Relaxed structures: Sc2Se2Te

In Sc2Se2Te, one Te atom in 9 was replaced by Sb or Bi. All runs used one cell of 45 atoms, in which the atoms and the lattice relaxed.

Sc2Se2Te (Immm), relaxed in PBEsol:
{"group": "Immm", "cell": {"a": 3.918, "b": 5.32, "c": 12.412}, "sites": [["Sc", "4i", 0, 0, 0.1696], ["Se", "4j", 0, 0.5, 0.1839], ["Te", "2b", 0, 0.5, 0.5]]}

Sc2Se2Te (Immm), relaxed in r2SCAN+rVV10:
{"group": "Immm", "cell": {"a": 3.963, "b": 5.353, "c": 12.531}, "sites": [["Sc", "4i", 0, 0, 0.1685], ["Se", "4j", 0, 0.5, 0.1862], ["Te", "2b", 0, 0.5, 0.5]]}

Sb substituting for Te in Sc2Se2Te (Immm), 1 in 9, spin-polarized, relaxed in HSE06:
{"group": "Immm", "cell": {"a": 11.926, "b": 12.648, "c": 16.095}, "sites": [["Sb", "2a", 0, 0, 0], ["Sc", "4h", 0, 0.3344, 0.5], ["Sc", "8l", 0, 0.3335, 0.1663], ["Sc", "8n", 0.1677, 0.1703, 0], ["Sc", "16o", 0.1664, 0.1677, 0.3336], ["Se", "4g", 0, 0.3141, 0], ["Se", "8l", 0, 0.3108, 0.3332], ["Se", "8n", 0.1645, 0.1878, 0.5], ["Se", "16o", 0.1659, 0.189, 0.1665], ["Te", "4e", 0.1671, 0.5, 0.5], ["Te", "4i", 0, 0, 0.3321], ["Te", "8m", 0.1673, 0.5, 0.1683]]}

Sb substituting for Te in Sc2Se2Te (Immm), 1 in 9, spin-polarized, relaxed in PBEsol:
{"group": "Immm", "cell": {"a": 11.723, "b": 12.398, "c": 15.955}, "sites": [["Sb", "2a", 0, 0, 0], ["Sc", "4h", 0, 0.3317, 0.5], ["Sc", "8l", 0, 0.3313, 0.1664], ["Sc", "8n", 0.1664, 0.1722, 0], ["Sc", "16o", 0.1665, 0.1706, 0.3336], ["Se", "4g", 0, 0.3205, 0], ["Se", "8l", 0, 0.3173, 0.3333], ["Se", "8n", 0.1649, 0.1822, 0.5], ["Se", "16o", 0.1655, 0.1828, 0.1666], ["Te", "4e", 0.1677, 0.5, 0.5], ["Te", "4i", 0, 0, 0.3328], ["Te", "8m", 0.1676, 0.5, 0.1683]]}

Sb substituting for Te in Sc2Se2Te (Immm), 1 in 9, spin-polarized, relaxed in r2SCAN:
{"group": "Immm", "cell": {"a": 11.958, "b": 12.637, "c": 16.103}, "sites": [["Sb", "2a", 0, 0, 0], ["Sc", "4h", 0, 0.3338, 0.5], ["Sc", "8l", 0, 0.333, 0.1663], ["Sc", "8n", 0.1677, 0.1707, 0], ["Sc", "16o", 0.1664, 0.1681, 0.3336], ["Se", "4g", 0, 0.3148, 0], ["Se", "8l", 0, 0.3115, 0.3332], ["Se", "8n", 0.1647, 0.187, 0.5], ["Se", "16o", 0.1659, 0.1881, 0.1665], ["Te", "4e", 0.167, 0.5, 0.5], ["Te", "4i", 0, 0, 0.3324], ["Te", "8m", 0.1673, 0.5, 0.1683]]}

Sb substituting for Te in Sc2Se2Te (Immm), 1 in 9, spin-polarized, relaxed in r2SCAN+rVV10:
{"group": "Immm", "cell": {"a": 11.903, "b": 12.501, "c": 16.054}, "sites": [["Sb", "2a", 0, 0, 0], ["Sc", "4h", 0, 0.333, 0.5], ["Sc", "8l", 0, 0.3322, 0.1663], ["Sc", "8n", 0.1675, 0.1715, 0], ["Sc", "16o", 0.1664, 0.169, 0.3336], ["Se", "4g", 0, 0.3177, 0], ["Se", "8l", 0, 0.3143, 0.3332], ["Se", "8n", 0.1646, 0.1842, 0.5], ["Se", "16o", 0.1658, 0.1853, 0.1665], ["Te", "4e", 0.1671, 0.5, 0.5], ["Te", "4i", 0, 0, 0.3325], ["Te", "8m", 0.1673, 0.5, 0.1683]]}

Sb substituting for Te in Sc2Se2Te (Immm), 1 in 9, spin-polarized, relaxed in HISS:
{"group": "Immm", "cell": {"a": 11.932, "b": 12.666, "c": 16.07}, "sites": [["Sb", "2a", 0, 0, 0], ["Sc", "4h", 0, 0.3347, 0.5], ["Sc", "8l", 0, 0.3339, 0.1663], ["Sc", "8n", 0.1678, 0.1698, 0], ["Sc", "16o", 0.1664, 0.1672, 0.3335], ["Se", "4g", 0, 0.3127, 0], ["Se", "8l", 0, 0.3095, 0.3331], ["Se", "8n", 0.1646, 0.1891, 0.5], ["Se", "16o", 0.1659, 0.1904, 0.1665], ["Te", "4e", 0.1671, 0.5, 0.5], ["Te", "4i", 0, 0, 0.3321], ["Te", "8m", 0.1674, 0.5, 0.1683]]}

Bi substituting for Te in Sc2Se2Te (Immm), 1 in 9, spin-polarized, relaxed in HSE06:
{"group": "Immm", "cell": {"a": 11.938, "b": 12.67, "c": 16.092}, "sites": [["Bi", "2a", 0, 0, 0], ["Sc", "4h", 0, 0.3352, 0.5], ["Sc", "8l", 0, 0.3341, 0.1663], ["Sc", "8n", 0.1693, 0.1729, 0], ["Sc", "16o", 0.1662, 0.1675, 0.3334], ["Se", "4g", 0, 0.3152, 0], ["Se", "8l", 0, 0.3104, 0.3331], ["Se", "8n", 0.1629, 0.1868, 0.5], ["Se", "16o", 0.166, 0.1899, 0.1664], ["Te", "4e", 0.1675, 0.5, 0.5], ["Te", "4i", 0, 0, 0.3301], ["Te", "8m", 0.1676, 0.5, 0.1691]]}

Bi substituting for Te in Sc2Se2Te (Immm), 1 in 9, spin-polarized, relaxed in PBEsol:
{"group": "Immm", "cell": {"a": 11.733, "b": 12.422, "c": 15.952}, "sites": [["Bi", "2a", 0, 0, 0], ["Sc", "4h", 0, 0.3329, 0.5], ["Sc", "8l", 0, 0.3323, 0.1665], ["Sc", "8n", 0.1683, 0.176, 0], ["Sc", "16o", 0.1662, 0.1704, 0.3333], ["Se", "4g", 0, 0.3222, 0], ["Se", "8l", 0, 0.317, 0.3333], ["Se", "8n", 0.1628, 0.1809, 0.5], ["Se", "16o", 0.1653, 0.1839, 0.1663], ["Te", "4e", 0.1688, 0.5, 0.5], ["Te", "4i", 0, 0, 0.3304], ["Te", "8m", 0.1681, 0.5, 0.1694]]}

Bi substituting for Te in Sc2Se2Te (Immm), 1 in 9, spin-polarized, relaxed in r2SCAN:
{"group": "Immm", "cell": {"a": 11.971, "b": 12.658, "c": 16.101}, "sites": [["Bi", "2a", 0, 0, 0], ["Sc", "4h", 0, 0.3346, 0.5], ["Sc", "8l", 0, 0.3337, 0.1663], ["Sc", "8n", 0.1693, 0.1733, 0], ["Sc", "16o", 0.1662, 0.1679, 0.3334], ["Se", "4g", 0, 0.3158, 0], ["Se", "8l", 0, 0.3112, 0.3332], ["Se", "8n", 0.1631, 0.186, 0.5], ["Se", "16o", 0.1659, 0.189, 0.1663], ["Te", "4e", 0.1674, 0.5, 0.5], ["Te", "4i", 0, 0, 0.3306], ["Te", "8m", 0.1676, 0.5, 0.1691]]}

Bi substituting for Te in Sc2Se2Te (Immm), 1 in 9, spin-polarized, relaxed in r2SCAN+rVV10:
{"group": "Immm", "cell": {"a": 11.914, "b": 12.523, "c": 16.051}, "sites": [["Bi", "2a", 0, 0, 0], ["Sc", "4h", 0, 0.3338, 0.5], ["Sc", "8l", 0, 0.3329, 0.1663], ["Sc", "8n", 0.1692, 0.1742, 0], ["Sc", "16o", 0.1662, 0.1688, 0.3334], ["Se", "4g", 0, 0.3187, 0], ["Se", "8l", 0, 0.3139, 0.3332], ["Se", "8n", 0.1631, 0.1832, 0.5], ["Se", "16o", 0.1659, 0.1863, 0.1663], ["Te", "4e", 0.1676, 0.5, 0.5], ["Te", "4i", 0, 0, 0.3304], ["Te", "8m", 0.1676, 0.5, 0.1693]]}

Bi substituting for Te in Sc2Se2Te (Immm), 1 in 9, spin-polarized, relaxed in HISS:
{"group": "Immm", "cell": {"a": 11.944, "b": 12.687, "c": 16.068}, "sites": [["Bi", "2a", 0, 0, 0], ["Sc", "4h", 0, 0.3354, 0.5], ["Sc", "8l", 0, 0.3345, 0.1663], ["Sc", "8n", 0.1693, 0.1721, 0], ["Sc", "16o", 0.1662, 0.167, 0.3333], ["Se", "4g", 0, 0.3136, 0], ["Se", "8l", 0, 0.3091, 0.3331], ["Se", "8n", 0.1631, 0.1882, 0.5], ["Se", "16o", 0.166, 0.1912, 0.1663], ["Te", "4e", 0.1674, 0.5, 0.5], ["Te", "4i", 0, 0, 0.33], ["Te", "8m", 0.1676, 0.5, 0.169]]}
